Relaxed point defects in La2Si2O7 (P21/c)

Each is one defect in a periodic cell, named by the atoms that it adds and removes. Nearby atoms may have rearranged, and its site needn't be the most stable one. Unless it was free, the lattice is the bulk crystal's, which may come from another functional.

One interstitial Cl atom (ClLa16O56Si16, charge -1), loosely relaxed in r2SCAN:
89
Lattice="5.4439 -8.7944 0.0036 5.4439 8.7944 0.0036 0.0839 0 13.1854" pbc="T T T"
Si 1.531 -2.312 0.419
Si 6.85 -2.327 0.422
O 5.495 -3.155 0.814
Cl 9.591 -0.855 0.768
O 5.687 5.552 0.818
O 2.784 -3.188 1.033
O 6.687 -0.818 0.982
O 8.032 -3.272 1.082
O 1.635 -0.829 1.052
O 9.223 2.38 1.144
La 6.813 -5.415 1.157
O 3.715 2.34 1.226
La 6.872 3.417 1.183
O 6.341 -7.357 2.291
O 6.331 1.466 2.297
Si 6.662 -0.103 2.433
Si 1.333 -0.103 2.465
La 4.082 6.129 3.015
La 4.116 -2.758 3.086
O 5.428 -0.715 3.294
O 8.01 -0.313 3.336
O 5.558 -4.743 3.36
O 2.673 -0.244 3.386
O 2.707 3.628 3.408
O 8.168 3.602 3.414
O 5.577 4.097 3.362
O 5.574 8.045 3.351
La 9.571 1.602 3.455
La 4.142 1.711 3.553
Si 6.926 -4.475 4.213
Si 6.945 4.313 4.22
O 1.929 -2.925 4.289
O 7.273 -2.902 4.265
O 4.471 -2.048 5.414
La 6.776 -0.968 5.437
O 4.537 6.667 5.373
O 5.542 -7.489 5.532
La 1.383 -0.981 5.453
O 5.519 1.296 5.595
O 6.779 -5.082 5.717
O 6.779 3.699 5.719
O 8.108 1.356 5.83
O 2.693 1.378 5.854
Si 6.761 -6.622 6.229
Si 6.755 2.169 6.25
Si 4.205 -2.131 6.999
Si 4.226 6.64 6.952
O 8.28 -1.392 7.333
O 2.85 -1.338 7.442
O 4.199 -3.679 7.481
O 4.244 5.123 7.53
O 5.434 7.542 7.633
O 5.44 -1.262 7.665
La 9.626 1.001 7.707
O 6.459 -6.675 7.812
La 4.182 1.01 7.791
O 6.463 2.131 7.836
O 3.68 2.942 8.931
O 9.115 2.923 8.926
Si 4.04 -4.302 8.977
Si 4.06 4.508 9.024
La 6.85 -1.683 9.654
La 1.402 -1.629 9.683
O 8.343 0.249 9.706
O 5.411 -4.043 9.825
O 2.803 -3.615 9.774
O 8.258 -3.62 9.825
O 5.501 -8.042 9.932
O 2.894 0.36 9.933
O 5.413 4.749 9.905
O 5.496 0.806 10.023
La 6.888 -6.029 10.126
La 6.88 2.792 10.151
Si 9.65 0.12 10.68
O 10.039 -1.435 10.85
Si 4.252 0.126 10.816
O 4.629 -1.439 10.851
La 4.157 -3.364 12.015
O 1.841 -2.253 12.006
O 7.2 -2.342 12.014
O 9.258 0.971 11.991
O 2.857 3.155 12.149
La 4.125 5.492 12.12
O 8.275 3.343 12.166
O 5.453 -5.72 12.298
O 4.059 0.736 12.309
O 5.465 3.026 12.395
Si 9.489 2.377 12.728
Si 4.081 2.281 12.823

One interstitial Cl atom (ClLa16O56Si16, charge +1), loosely relaxed in r2SCAN:
89
Lattice="5.4439 -8.7944 0.0036 5.4439 8.7944 0.0036 0.0839 0 13.1854" pbc="T T T"
Cl 10.032 -1.04 0.325
Si 6.87 -2.311 0.369
Si 1.618 -2.116 0.378
O 5.487 -3.088 0.771
O 5.454 6.273 0.841
O 6.871 -0.771 0.892
O 2.563 -3.247 1.05
O 8.087 -3.202 1.046
O 1.874 -0.664 1.019
La 6.858 -5.387 1.191
O 9.137 2.204 1.192
O 3.703 2.311 1.238
La 6.904 3.296 1.179
O 6.371 -7.315 2.335
O 6.359 1.427 2.346
Si 6.726 -0.145 2.388
Si 1.402 -0.053 2.47
La 4.103 -2.766 3.103
O 5.501 -0.818 3.206
O 8.101 -0.377 3.248
O 5.619 4.172 3.197
La 4.012 6.102 3.152
O 5.593 8.004 3.197
O 5.575 -4.723 3.347
O 2.698 -0.232 3.439
O 8.185 3.62 3.381
O 2.737 3.663 3.438
La 9.574 1.626 3.544
La 4.132 1.697 3.569
Si 6.921 -4.491 4.247
Si 6.94 4.328 4.157
O 1.929 -2.923 4.312
O 7.284 -2.923 4.342
O 4.485 -2.073 5.391
La 6.775 -0.976 5.444
O 4.474 6.774 5.378
O 5.527 -7.533 5.548
La 1.385 -0.98 5.45
O 5.509 1.225 5.555
O 6.663 3.654 5.613
O 6.742 -5.124 5.729
O 8.104 1.368 5.756
O 2.675 1.355 5.865
Si 6.743 -6.657 6.25
Si 6.729 2.14 6.185
Si 4.214 -2.169 6.976
Si 4.205 6.684 6.967
O 2.857 -1.371 7.421
O 8.287 -1.32 7.399
O 4.201 -3.706 7.478
O 4.188 5.139 7.455
O 5.454 -1.31 7.643
O 5.449 7.541 7.623
La 9.58 0.998 7.709
O 6.403 -6.726 7.825
La 4.184 0.937 7.761
O 6.47 2.086 7.774
O 3.619 2.89 8.811
O 9.052 2.906 8.878
Si 4.009 4.449 8.911
Si 4.012 -4.334 8.963
La 6.845 -1.659 9.643
La 1.4 -1.649 9.613
O 8.207 -3.71 9.76
O 2.783 -3.647 9.785
O 5.349 4.666 9.824
O 5.361 -4.117 9.864
O 8.253 0.384 9.873
O 5.441 -8.04 9.986
O 2.87 0.314 9.963
O 5.468 0.734 9.959
La 6.875 -6.105 10.107
La 6.875 2.711 10.076
O 9.92 -1.517 10.648
Si 9.612 0.061 10.69
Si 4.248 0.083 10.815
O 4.623 -1.484 10.91
La 4.026 5.343 11.882
La 4.149 -3.466 11.964
O 7.223 -2.38 11.959
O 1.829 -2.224 11.982
O 2.842 3.124 12.144
O 8.292 3.087 12.125
O 9.409 0.651 12.236
O 4.152 0.759 12.288
O 5.448 -5.842 12.391
O 5.418 3.149 12.455
Si 9.508 2.211 12.793
Si 4.08 2.28 12.838

One interstitial Cl atom (ClLa16O56Si16, atomic moments summing to 0.9 μB), loosely relaxed in r2SCAN:
89
Lattice="5.4439 -8.7944 0.0036 5.4439 8.7944 0.0036 0.0839 0 13.1854" pbc="T T T"
Si 1.553 -2.264 0.396
Si 6.866 -2.33 0.389
Cl 9.79 -0.978 0.557
O 5.486 -3.097 0.804
O 6.841 -0.791 0.908
O 5.603 5.761 0.866
O 2.722 -3.242 1.006
O 1.737 -0.791 1.029
O 8.054 -3.258 1.06
La 6.833 -5.413 1.165
O 3.704 2.323 1.224
O 9.143 2.284 1.163
La 6.854 3.395 1.178
O 6.326 -7.36 2.273
O 6.351 1.447 2.289
Si 6.71 -0.122 2.384
Si 1.355 -0.096 2.451
La 4.104 -2.768 3.073
La 4.06 6.077 3.081
O 5.477 -0.773 3.213
O 5.557 -4.749 3.344
O 8.07 -0.344 3.267
O 5.581 4.094 3.329
O 5.576 7.999 3.263
O 2.676 -0.232 3.398
O 2.711 3.624 3.413
O 8.168 3.611 3.395
La 9.567 1.629 3.504
La 4.147 1.694 3.551
Si 6.917 -4.496 4.218
Si 6.943 4.313 4.206
O 1.915 -2.927 4.294
O 7.279 -2.925 4.279
O 4.492 -2.065 5.383
La 1.376 -0.98 5.44
La 6.791 -0.981 5.423
O 4.491 6.713 5.367
O 5.539 -7.514 5.529
O 5.526 1.257 5.558
O 6.759 -5.105 5.715
O 6.751 3.674 5.691
O 8.119 1.353 5.773
O 2.687 1.365 5.859
Si 6.753 -6.641 6.235
Si 6.756 2.14 6.212
Si 4.217 -2.152 6.969
Si 4.214 6.658 6.954
O 2.862 -1.354 7.411
O 8.285 -1.356 7.361
O 4.2 -3.695 7.465
O 4.216 5.126 7.484
O 5.454 -1.293 7.641
O 5.444 7.537 7.619
La 9.601 0.995 7.709
O 6.423 -6.699 7.812
La 4.19 0.962 7.767
O 6.486 2.073 7.799
O 3.648 2.907 8.856
O 9.088 2.916 8.9
Si 4.028 -4.314 8.958
Si 4.034 4.469 8.957
La 6.853 -1.68 9.641
La 1.395 -1.645 9.648
O 5.393 -4.076 9.827
O 8.236 -3.675 9.788
O 2.796 -3.625 9.766
O 8.294 0.323 9.778
O 5.472 -8.05 9.944
O 2.88 0.327 9.938
O 5.381 4.697 9.854
O 5.477 0.772 9.988
La 6.877 -6.066 10.102
La 6.88 2.746 10.101
Si 9.63 0.09 10.68
O 9.973 -1.483 10.751
Si 4.247 0.099 10.808
O 4.632 -1.466 10.867
La 4.147 -3.414 11.985
O 7.212 -2.392 11.98
O 1.804 -2.272 11.984
La 4.092 5.394 11.99
O 9.34 0.83 12.103
O 2.839 3.124 12.138
O 8.262 3.229 12.137
O 5.428 -5.753 12.347
O 4.098 0.734 12.296
O 5.428 3.082 12.411
Si 4.071 2.268 12.823
Si 9.477 2.308 12.755

One interstitial Be atom (BeLa16O56Si16, charge +2), loosely relaxed in r2SCAN:
89
Lattice="5.4439 -8.7944 0.0036 5.4439 8.7944 0.0036 0.0839 0 13.1854" pbc="T T T"
Si 6.89 -2.316 0.409
Si 6.859 6.502 0.375
O 5.503 -3.077 0.839
O 5.483 5.747 0.823
O 6.954 -0.785 0.945
O 1.4 -0.75 0.881
O 2.655 -3.154 1.042
La 6.687 -5.387 1.087
O 8.112 -3.201 1.087
La 6.915 3.376 1.057
O 4.034 -6.417 1.229
O 4.071 2.68 1.26
O 1.566 1.492 2.324
O 6.374 1.468 2.295
Si 1.39 -0.095 2.358
Si 6.735 -0.091 2.392
Be 4.112 3.657 2.42
La 9.468 -2.297 3.029
La 4.025 -2.827 3.06
O 5.405 4.084 3.121
O 5.474 -0.765 3.186
O 2.663 -0.655 3.239
O 5.467 8.353 3.174
O 8.085 -0.301 3.301
O 2.863 3.716 3.296
O 5.632 -4.833 3.355
O 8.043 3.691 3.35
La 9.531 1.734 3.638
La 4.051 1.179 3.674
Si 6.727 4.289 4.106
Si 7.021 -4.496 4.155
O 7.276 -2.911 4.212
O 6.99 5.861 4.232
O 4.367 -2.036 5.358
O 4.346 6.868 5.361
La 1.312 -1.026 5.489
La 6.795 -1.04 5.501
O 6.461 3.566 5.523
O 5.511 -7.465 5.56
O 6.985 -5.173 5.627
O 5.497 1.09 5.587
O 2.662 1.195 5.726
O 8.097 1.411 5.748
Si 1.372 2.109 6.188
Si 6.678 2.095 6.178
Si 4.159 -2.137 6.963
Si 9.598 -2.089 6.971
O 4.154 -3.689 7.433
O 2.809 -1.342 7.437
O 8.252 -1.292 7.442
O 4.148 5.158 7.432
O 5.413 -1.304 7.634
O 5.419 7.541 7.608
O 6.597 -6.757 7.783
La 9.606 1.013 7.78
O 6.443 2.084 7.77
La 4.139 0.952 7.867
O 3.689 -5.851 8.894
Si 4.052 -4.281 8.948
O 3.698 2.947 8.884
Si 4.049 4.522 8.932
La 1.373 -1.651 9.674
La 6.841 -1.649 9.701
O 5.419 -4.009 9.798
O 2.827 -3.62 9.792
O 8.255 -3.637 9.786
O 5.422 4.787 9.773
O 8.31 0.372 9.947
O 5.468 -8.012 9.956
O 5.462 0.792 10.044
La 6.903 -6.031 10.095
O 2.883 0.359 10.068
La 6.877 2.769 10.075
Si 9.682 0.118 10.793
O 10.042 -1.453 10.851
Si 4.256 0.146 10.932
O 4.648 -1.415 11.029
La 4.104 -3.409 11.981
O 1.765 -2.386 11.97
O 7.245 -2.385 12.008
La 4.126 5.416 11.971
O 2.853 3.141 12.235
O 8.31 3.078 12.204
O 5.469 -5.728 12.26
O 9.574 0.71 12.311
O 5.492 3.147 12.26
O 4.159 0.811 12.44
Si 4.157 -6.545 12.793
Si 4.173 2.384 12.817

One interstitial Be atom (BeLa16O56Si16), loosely relaxed in r2SCAN:
89
Lattice="5.4439 -8.7944 0.0036 5.4439 8.7944 0.0036 0.0839 0 13.1854" pbc="T T T"
Si 1.515 -2.142 0.335
Si 6.743 -2.038 0.346
O 5.542 5.989 0.733
O 5.433 -2.908 0.819
O 6.681 -0.479 0.817
O 1.588 -0.614 0.878
O 2.659 -3.119 1.021
La 6.814 -5.185 1.109
O 7.998 -2.756 1.072
La 6.863 3.434 1.083
O 9.217 2.386 1.197
O 4.042 2.145 1.39
Be 4.033 3.602 2.124
Si 1.326 0.022 2.347
O 1.03 1.596 2.253
Si 6.755 -0.025 2.385
O 6.553 1.558 2.527
La 4.102 6.271 2.905
La 4.018 -2.786 3.037
O 5.471 8.233 3.139
O 5.519 -0.724 3.209
O 8.137 -0.409 3.164
O 5.414 3.938 3.169
O 5.625 -4.714 3.334
O 2.616 -0.387 3.288
O 2.82 3.574 3.291
O 8.116 3.745 3.357
La 9.56 1.682 3.483
La 4.171 1.349 3.733
Si 6.757 4.251 4.1
Si 7.028 -4.532 4.158
O 6.959 5.846 4.186
O 7.393 -2.975 4.272
O 4.392 -2.089 5.326
La 6.871 -1.069 5.427
La 1.288 -1.016 5.423
O 4.406 6.803 5.397
O 5.536 -7.53 5.552
O 6.915 -5.197 5.631
O 6.571 3.552 5.555
O 5.55 1.083 5.657
O 2.692 1.241 5.831
O 8.138 1.339 5.755
Si 1.346 2.093 6.218
Si 6.756 2.073 6.207
Si 4.178 -2.162 6.93
Si 4.184 6.668 6.99
O 4.173 -3.708 7.434
O 2.828 -1.367 7.392
O 8.265 -1.335 7.433
O 4.169 5.143 7.538
O 5.441 -1.327 7.583
O 5.427 7.527 7.648
O 6.511 -6.719 7.809
La 4.182 0.925 7.833
La 9.612 0.97 7.797
O 6.523 2.083 7.799
Si 4.05 -4.321 8.94
O 3.72 2.915 8.926
O 9.123 2.905 8.897
Si 4.056 4.495 9.037
La 6.845 -1.688 9.647
La 1.38 -1.68 9.691
O 5.419 -4.074 9.794
O 2.817 -3.654 9.766
O 8.243 -3.698 9.881
O 8.355 0.269 9.947
O 5.435 4.747 9.868
O 5.491 -8.082 9.994
O 2.885 0.369 9.981
O 5.487 0.762 10.007
La 6.917 -6.094 10.14
La 6.874 2.764 10.11
O 4.61 -1.466 10.825
Si 9.706 0.047 10.84
Si 4.25 0.104 10.845
O 4.644 7.284 10.993
La 4.138 -3.398 11.963
O 7.097 -2.261 11.958
O 1.952 -2.21 11.95
O 8.3 3.141 12.127
La 4.035 5.348 12.222
O 5.453 -5.692 12.336
O 9.55 0.751 12.304
O 2.836 2.997 12.3
O 4.141 0.693 12.357
O 5.465 3.011 12.359
Si 4.106 -6.502 12.785
Si 4.148 2.223 12.92

One interstitial Be atom (BeLa16O56Si16, charge +1, atomic moments summing to 0.6 μB), loosely relaxed in r2SCAN:
89
Lattice="5.4439 -8.7944 0.0036 5.4439 8.7944 0.0036 0.0839 0 13.1854" pbc="T T T"
Si 1.466 -2.209 0.346
Si 6.792 -2.155 0.349
O 5.451 -2.986 0.806
O 6.761 -0.603 0.835
O 5.509 5.887 0.771
O 1.506 -0.672 0.87
O 2.653 -3.135 1.025
La 6.721 -5.267 1.108
O 8.028 -2.95 1.056
La 6.915 3.401 1.09
O 9.318 2.412 1.201
O 4.031 2.371 1.363
Si 1.332 -0.028 2.346
O 1.12 1.558 2.276
Be 4.079 3.65 2.315
Si 6.758 -0.067 2.373
O 6.496 1.514 2.432
La 4.007 -2.793 3.047
La 4.074 6.336 2.969
O 5.515 -0.751 3.196
O 2.638 -0.464 3.248
O 8.135 -0.387 3.188
O 5.421 3.939 3.191
O 5.474 8.242 3.169
O 5.623 -4.745 3.34
O 2.822 3.594 3.325
O 8.104 3.711 3.359
La 9.579 1.682 3.533
La 4.156 1.283 3.716
Si 6.764 4.249 4.116
Si 7.017 -4.524 4.174
O 6.976 5.842 4.188
O 7.35 -2.958 4.265
O 4.366 -2.052 5.33
La 1.303 -1.028 5.446
O 4.39 6.831 5.391
O 5.537 -7.523 5.549
La 6.862 -1.057 5.453
O 6.913 -5.189 5.646
O 5.543 1.094 5.63
O 6.574 3.562 5.57
O 8.133 1.344 5.745
O 2.69 1.229 5.792
Si 1.357 2.092 6.209
Si 6.748 2.076 6.203
Si 4.172 -2.143 6.936
Si 4.181 6.681 6.987
O 4.168 -3.692 7.422
O 2.826 -1.348 7.418
O 8.267 -1.323 7.444
O 4.177 5.145 7.497
O 5.435 -1.312 7.593
O 5.432 7.535 7.636
O 6.541 -6.744 7.802
La 4.171 0.941 7.837
La 9.613 0.986 7.786
O 6.509 2.064 7.794
Si 4.05 -4.302 8.929
O 3.707 2.927 8.907
O 9.124 2.924 8.883
Si 4.054 4.503 8.993
La 1.383 -1.658 9.673
La 6.844 -1.665 9.656
O 5.415 -4.045 9.787
O 8.249 -3.673 9.84
O 2.818 -3.636 9.762
O 5.421 4.757 9.847
O 5.479 -8.04 9.982
O 8.331 0.327 9.952
O 2.876 0.381 10.016
O 5.473 0.785 10.027
La 6.912 -6.061 10.108
La 6.881 2.767 10.092
Si 9.693 0.087 10.818
O 4.612 -1.431 10.91
Si 4.244 0.137 10.88
O 4.618 7.315 10.919
La 4.114 -3.401 11.954
O 1.867 -2.287 11.953
O 7.154 -2.31 11.954
O 8.306 3.108 12.145
La 4.078 5.398 12.087
O 5.469 -5.712 12.297
O 9.565 0.728 12.314
O 2.852 3.112 12.323
O 4.129 0.762 12.389
O 5.473 3.095 12.364
Si 4.132 -6.52 12.776
Si 4.156 2.3 12.897

One interstitial S atom (La16O56SSi16, charge -2), relaxed in r2SCAN:
89
Lattice="5.4439 -8.7944 0.0036 5.4439 8.7944 0.0036 0.0839 0 13.1854" pbc="T T T"
S 6.504 0.686 0.25
Si 1.428 -2.23 0.332
Si 7.006 -2.474 0.477
O 5.481 5.802 0.691
O 5.542 -3.118 0.809
O 8.15 -3.624 0.857
O 1.421 -0.686 0.858
O 2.658 -3.077 1.025
La 6.772 -5.528 1.162
O 3.744 2.284 1.195
O 9.268 2.452 1.218
La 6.758 3.329 1.211
O 7.492 -1.438 1.608
Si 6.813 0.049 2.289
O 6.308 -7.381 2.421
Si 1.277 -0.14 2.386
O 6.475 1.668 2.864
La 3.908 6.164 2.936
La 4.12 -2.671 3.053
O 5.505 -0.639 3.094
O 2.661 -0.369 3.228
O 5.537 7.891 3.181
O 5.582 4.327 3.277
O 5.553 -4.714 3.355
O 8.12 -0.117 3.413
O 2.706 3.617 3.418
O 8.183 3.804 3.387
La 4.163 1.617 3.517
La 9.456 1.799 3.574
Si 6.92 -4.488 4.217
Si 6.915 4.419 4.201
O 7.268 -2.914 4.303
O 1.973 -2.87 4.472
La 6.822 -0.884 5.338
O 4.596 -2.037 5.37
La 1.277 -0.947 5.41
O 4.395 6.782 5.351
O 5.448 -7.485 5.572
O 6.646 3.687 5.636
O 6.745 -5.11 5.718
O 5.461 1.258 5.657
O 2.607 1.325 5.809
O 8.069 1.438 5.912
Si 6.706 -6.645 6.229
Si 6.674 2.199 6.266
Si 4.234 -2.124 6.941
Si 9.586 -2.118 6.938
O 2.837 -1.36 7.313
O 8.255 -1.296 7.404
O 4.103 5.129 7.431
O 4.202 -3.666 7.467
O 5.405 7.499 7.616
O 5.418 -1.253 7.689
O 6.428 -6.713 7.817
La 4.123 0.958 7.758
La 9.587 0.98 7.787
O 6.373 2.211 7.851
O 3.586 2.927 8.869
O 9.084 2.932 8.89
Si 3.989 4.487 8.921
Si 4.023 -4.296 8.96
La 1.359 -1.703 9.624
La 6.831 -1.628 9.723
O 5.381 -4.065 9.839
O 2.787 -3.626 9.769
O 8.217 -3.626 9.771
O 2.867 0.226 9.829
O 5.376 4.726 9.751
O 5.47 -8.054 9.972
O 8.319 0.34 9.969
O 5.431 0.757 9.986
La 6.833 -6.047 10.135
La 6.84 2.724 10.173
Si 4.192 0.052 10.771
Si 9.691 0.088 10.831
O 4.631 -1.495 10.882
O 4.611 7.315 10.887
O 1.84 -2.276 11.933
La 4.094 5.303 11.972
La 4.104 -3.413 12.053
O 7.287 -2.282 12.067
O 2.763 3.047 12.125
O 8.281 3.183 12.128
O 3.87 0.71 12.205
O 5.408 -5.711 12.318
O 9.599 0.758 12.303
O 5.312 3.129 12.253
Si 4.049 2.217 12.78
Si 9.492 2.297 12.806

One interstitial S atom (La16O56SSi16), loosely relaxed in r2SCAN:
89
Lattice="5.4439 -8.7944 0.0036 5.4439 8.7944 0.0036 0.0839 0 13.1854" pbc="T T T"
Si 6.87 -2.317 0.382
Si 1.595 -2.181 0.392
S 10.069 -1.22 0.394
O 5.471 -3.069 0.78
O 6.873 -0.777 0.9
O 5.528 6.052 0.894
O 2.627 -3.315 0.98
O 8.034 -3.263 1.068
O 1.986 -0.805 1.136
La 6.848 -5.405 1.16
O 9.111 2.241 1.181
O 3.73 2.328 1.225
La 6.864 3.339 1.161
O 6.32 -7.364 2.228
O 6.367 1.436 2.321
Si 6.723 -0.135 2.385
Si 1.389 -0.074 2.473
La 4.099 -2.767 3.063
La 4.033 6.157 3.066
O 5.487 -0.797 3.198
O 5.556 -4.736 3.336
O 8.088 -0.355 3.266
O 5.595 4.144 3.251
O 5.609 8.011 3.272
O 2.702 3.621 3.417
O 8.172 3.621 3.381
O 2.663 -0.139 3.49
La 9.576 1.631 3.517
La 4.161 1.735 3.568
Si 6.912 -4.489 4.22
Si 6.935 4.328 4.17
O 1.923 -2.917 4.296
O 7.282 -2.921 4.279
O 4.504 -2.085 5.38
La 6.793 -0.994 5.426
O 4.448 6.767 5.371
O 5.54 -7.505 5.545
La 1.376 -0.964 5.458
O 5.529 1.233 5.557
O 6.703 3.666 5.641
O 6.739 -5.085 5.721
O 8.119 1.365 5.764
O 2.679 1.398 5.918
Si 6.749 2.143 6.193
Si 6.738 -6.614 6.258
Si 4.224 -2.167 6.965
Si 4.199 6.678 6.96
O 2.87 -1.365 7.409
O 8.289 -1.316 7.403
O 4.199 -3.704 7.47
O 4.182 5.138 7.467
O 5.463 -1.309 7.638
O 5.446 7.538 7.611
La 9.583 1.006 7.724
O 6.372 -6.662 7.829
La 4.192 0.945 7.773
O 6.479 2.078 7.781
O 3.647 2.901 8.835
O 9.044 2.92 8.878
Si 4.014 4.467 8.937
Si 4.013 -4.322 8.959
La 1.38 -1.651 9.621
La 6.86 -1.656 9.65
O 8.201 -3.699 9.769
O 2.785 -3.63 9.777
O 5.37 4.704 9.821
O 5.363 -4.116 9.855
O 2.871 0.303 9.949
O 8.252 0.409 9.87
O 5.452 -8.045 9.982
O 5.467 0.74 9.974
La 6.88 -6.07 10.115
La 6.863 2.726 10.094
O 9.876 -1.509 10.59
Si 9.611 0.078 10.707
Si 4.24 0.079 10.816
O 4.64 -1.481 10.907
La 4.061 5.383 11.928
La 4.138 -3.461 11.977
O 7.21 -2.392 11.971
O 1.839 -2.23 11.985
O 2.825 3.118 12.146
O 8.271 3.105 12.113
O 9.415 0.684 12.22
O 4.115 0.752 12.289
O 5.421 -5.809 12.376
O 5.425 3.116 12.414
Si 9.486 2.217 12.779
Si 4.075 2.283 12.82

One interstitial S atom (La16O56SSi16, charge +2), loosely relaxed in r2SCAN:
89
Lattice="5.4439 -8.7944 0.0036 5.4439 8.7944 0.0036 0.0839 0 13.1854" pbc="T T T"
Si 1.672 -1.979 0.253
Si 6.859 -2.346 0.409
O 5.457 6.487 0.597
O 1.864 -0.462 0.801
O 5.465 -3.078 0.853
O 6.954 -0.815 0.94
O 8.068 -3.292 1.036
O 2.523 -3.074 1.079
La 6.756 -5.415 1.175
O 9.216 2.319 1.22
La 6.954 3.388 1.164
S 10.063 -1.064 1.32
O 3.532 2.193 1.291
Si 1.485 0.02 2.31
O 6.371 1.463 2.256
Si 6.758 -0.101 2.388
O 6.31 -7.322 2.459
O 5.551 7.832 2.686
La 4.064 -2.701 3.08
O 5.511 -0.741 3.217
O 8.118 -0.289 3.295
O 5.528 4.057 3.284
La 3.855 5.824 3.285
O 5.468 -4.76 3.393
O 2.638 -0.342 3.351
O 8.13 3.701 3.392
O 2.649 3.654 3.5
La 4.162 1.684 3.571
La 9.507 1.791 3.639
Si 6.868 4.358 4.185
O 7.22 5.924 4.227
Si 6.798 -4.546 4.306
O 7.158 -2.973 4.441
O 4.517 6.764 5.341
O 4.334 -1.978 5.384
La 6.767 -0.903 5.442
O 5.552 -7.67 5.514
La 1.479 -1.032 5.545
O 5.544 1.309 5.561
O 6.709 3.741 5.677
O 6.637 -5.222 5.764
O 2.705 1.312 5.787
O 8.135 1.446 5.799
Si 1.304 2.026 6.221
Si 6.756 2.214 6.227
Si 4.219 6.657 6.932
Si 4.209 -2.135 6.985
O 8.307 -1.323 7.335
O 4.213 -3.684 7.448
O 4.183 5.114 7.421
O 2.866 -1.344 7.498
O 5.47 -1.28 7.603
O 5.465 7.481 7.624
O 6.477 -6.898 7.806
La 9.61 0.921 7.769
La 4.187 0.99 7.791
O 6.47 2.135 7.807
O 3.57 2.924 8.804
Si 4.047 -4.333 8.932
O 9.126 2.891 8.868
Si 4.017 4.467 8.903
La 6.842 -1.663 9.633
La 1.432 -1.629 9.636
O 5.407 -4.102 9.811
O 2.81 -3.672 9.76
O 8.252 -3.632 9.758
O 5.361 4.641 9.82
O 8.346 0.252 9.897
O 5.491 -8.114 9.987
O 2.9 0.366 9.994
O 5.497 0.791 9.955
La 6.883 -6.145 10.105
La 6.927 2.749 10.082
O 4.671 -1.448 10.847
Si 9.685 0.037 10.807
Si 4.29 0.123 10.822
O 4.637 7.277 10.967
La 4.241 -3.441 11.921
O 2.02 -2.195 11.9
La 3.98 5.276 11.895
O 7.151 -2.44 11.991
O 2.797 3.044 12.165
O 8.279 3.158 12.174
O 4.241 0.746 12.321
O 9.466 0.743 12.253
O 5.438 -5.758 12.361
O 5.335 3.2 12.634
Si 9.516 2.261 12.797
Si 4.029 2.238 12.911

One interstitial S atom (La16O56SSi16, charge -1, atomic moments summing to 0.7 μB), loosely relaxed in r2SCAN:
89
Lattice="5.4439 -8.7944 0.0036 5.4439 8.7944 0.0036 0.0839 0 13.1854" pbc="T T T"
Si 6.88 -2.277 0.385
Si 1.435 -2.298 0.454
S 10.092 -1.062 0.5
O 5.482 -3.032 0.768
O 2.699 -3.353 0.924
O 6.862 -0.738 0.902
O 5.634 5.506 0.952
O 8.034 -3.225 1.083
La 6.839 -5.39 1.154
O 9.163 2.283 1.173
O 3.766 2.364 1.217
La 6.838 3.369 1.158
O 2.017 -1.032 1.333
O 0.905 1.396 2.137
Si 6.714 -0.124 2.396
O 6.36 1.445 2.357
Si 1.377 -0.095 2.51
La 4.02 -2.734 2.986
La 4.107 6.13 3.041
O 5.479 -0.809 3.195
O 5.548 -4.679 3.306
O 8.077 -0.348 3.28
O 2.666 3.613 3.39
O 8.16 3.622 3.402
O 5.541 4.047 3.42
O 5.579 8.082 3.362
La 9.581 1.607 3.472
O 2.64 -0.083 3.551
La 4.168 1.779 3.572
Si 6.902 -4.457 4.197
Si 6.933 4.309 4.223
O 1.86 -2.912 4.263
O 7.339 -2.909 4.282
O 4.476 -2.086 5.373
La 6.777 -0.999 5.418
O 4.498 6.722 5.389
La 1.371 -0.951 5.484
O 5.546 -7.479 5.551
O 5.534 1.281 5.566
O 6.724 -5.055 5.697
O 6.812 3.688 5.73
O 8.125 1.343 5.763
O 2.684 1.447 5.971
Si 6.776 2.142 6.22
Si 6.73 -6.573 6.267
Si 4.212 -2.16 6.96
Si 4.204 6.668 6.97
O 2.868 -1.351 7.422
O 8.274 -1.345 7.374
O 4.179 -3.696 7.475
O 4.205 5.139 7.51
O 5.456 -1.307 7.634
O 5.428 7.558 7.635
La 9.576 1.025 7.724
O 6.342 -6.581 7.833
La 4.206 0.961 7.784
O 6.515 2.052 7.808
O 3.669 2.914 8.877
O 9.069 2.936 8.929
Si 4.018 -4.297 8.978
Si 4.029 4.484 8.989
La 6.858 -1.684 9.666
La 1.361 -1.642 9.67
O 5.383 -4.056 9.838
O 8.207 -3.687 9.797
O 2.785 -3.605 9.784
O 8.272 0.371 9.808
O 5.469 -8.045 9.95
O 2.873 0.317 9.935
O 5.387 4.728 9.863
O 5.465 0.761 10.009
La 6.867 -6.023 10.127
La 6.859 2.745 10.128
O 9.912 -1.489 10.656
Si 9.62 0.096 10.683
Si 4.227 0.094 10.825
O 4.627 -1.464 10.907
La 4.066 -3.412 12.026
O 1.744 -2.252 12.027
O 7.263 -2.333 11.984
La 4.141 5.451 12.047
O 9.381 0.794 12.129
O 8.262 3.166 12.127
O 2.831 3.15 12.157
O 5.423 -5.749 12.345
O 4.042 0.742 12.304
O 5.443 3.042 12.349
Si 4.074 2.287 12.808
Si 9.491 2.279 12.764
